Relaxed crystal structures

NaY2C (P63/mmc), relaxed in r2SCAN:
{"group": "P6_3/mmc", "cell": {"a": 3.639, "c": 18.551}, "sites": [["Y", "4f", "1/3", "2/3", 0.5714], ["Na", "2c", "1/3", "2/3", 0.25], ["C", "2a", 0, 0, 0]]}

CaY2C (P63/mmc), relaxed in r2SCAN:
{"group": "P6_3/mmc", "cell": {"a": 3.663, "c": 18.942}, "sites": [["Y", "4f", "1/3", "2/3", 0.5698], ["Ca", "2c", "1/3", "2/3", 0.25], ["C", "2a", 0, 0, 0]]}

CaY2C (P-3m1), relaxed in r2SCAN:
{"group": "P-3m1", "cell": {"a": 3.668, "c": 9.37}, "sites": [["Y", "2d", "1/3", "2/3", 0.1413], ["Ca", "1b", 0, 0, 0.5], ["C", "1a", 0, 0, 0]]}

CaY2C (P-3m1), no spin, relaxed in r2SCAN:
{"group": "P-3m1", "cell": {"a": 3.665, "c": 9.364}, "sites": [["Y", "2d", "1/3", "2/3", 0.1424], ["Ca", "1b", 0, 0, 0.5], ["C", "1a", 0, 0, 0]]}

LiSc2C (P-3m1), relaxed in r2SCAN:
{"group": "P-3m1", "cell": {"a": 3.305, "c": 8.248}, "sites": [["Sc", "2d", "1/3", "2/3", 0.1484], ["Li", "1b", 0, 0, 0.5], ["C", "1a", 0, 0, 0]]}

LiY2C (P-3m1), relaxed in r2SCAN:
{"group": "P-3m1", "cell": {"a": 3.612, "c": 16.358}, "sites": [["Y", "2d", "1/3", "2/3", 0.1048], ["C", "2d", "2/3", "1/3", 0.1882], ["Y", "2c", 0, 0, 0.2683], ["Li", "2d", "2/3", "1/3", 0.4374]]}

NaY2C (P-3m1), relaxed in r2SCAN:
{"group": "P-3m1", "cell": {"a": 3.628, "c": 18.572}, "sites": [["Y", "2d", "1/3", "2/3", 0.0926], ["C", "2d", "2/3", "1/3", 0.1655], ["Y", "2c", 0, 0, 0.2363], ["Na", "2d", "2/3", "1/3", 0.4107]]}

Nb2CBi (P-3m1), relaxed in r2SCAN:
{"group": "P-3m1", "cell": {"a": 3.24, "c": 16.042}, "sites": [["Nb", "2d", "1/3", "2/3", 0.0783], ["C", "2c", 0, 0, 0.1509], ["Nb", "2d", "2/3", "1/3", 0.2249], ["Bi", "2d", "1/3", "2/3", 0.3773]]}

Nb2PbC (P-3m1), relaxed in r2SCAN:
{"group": "P-3m1", "cell": {"a": 3.191, "c": 16.338}, "sites": [["Nb", "2d", "1/3", "2/3", 0.077], ["C", "2c", 0, 0, 0.151], ["Nb", "2d", "2/3", "1/3", 0.2247], ["Pb", "2d", "1/3", "2/3", 0.3841]]}

Nb2InC (P-3m1), relaxed in r2SCAN:
{"group": "P-3m1", "cell": {"a": 3.164, "c": 14.91}, "sites": [["Nb", "2d", "1/3", "2/3", 0.0838], ["C", "2c", 0, 0, 0.1652], ["Nb", "2d", "2/3", "1/3", 0.2475], ["In", "2d", "1/3", "2/3", 0.4086]]}

Sc2MgC (P-3m1), relaxed in r2SCAN:
{"group": "P-3m1", "cell": {"a": 3.315, "c": 16.102}, "sites": [["Sc", "2d", "1/3", "2/3", 0.0936], ["C", "2d", "2/3", "1/3", 0.1716], ["Sc", "2c", 0, 0, 0.2461], ["Mg", "2d", "2/3", "1/3", 0.4192]]}
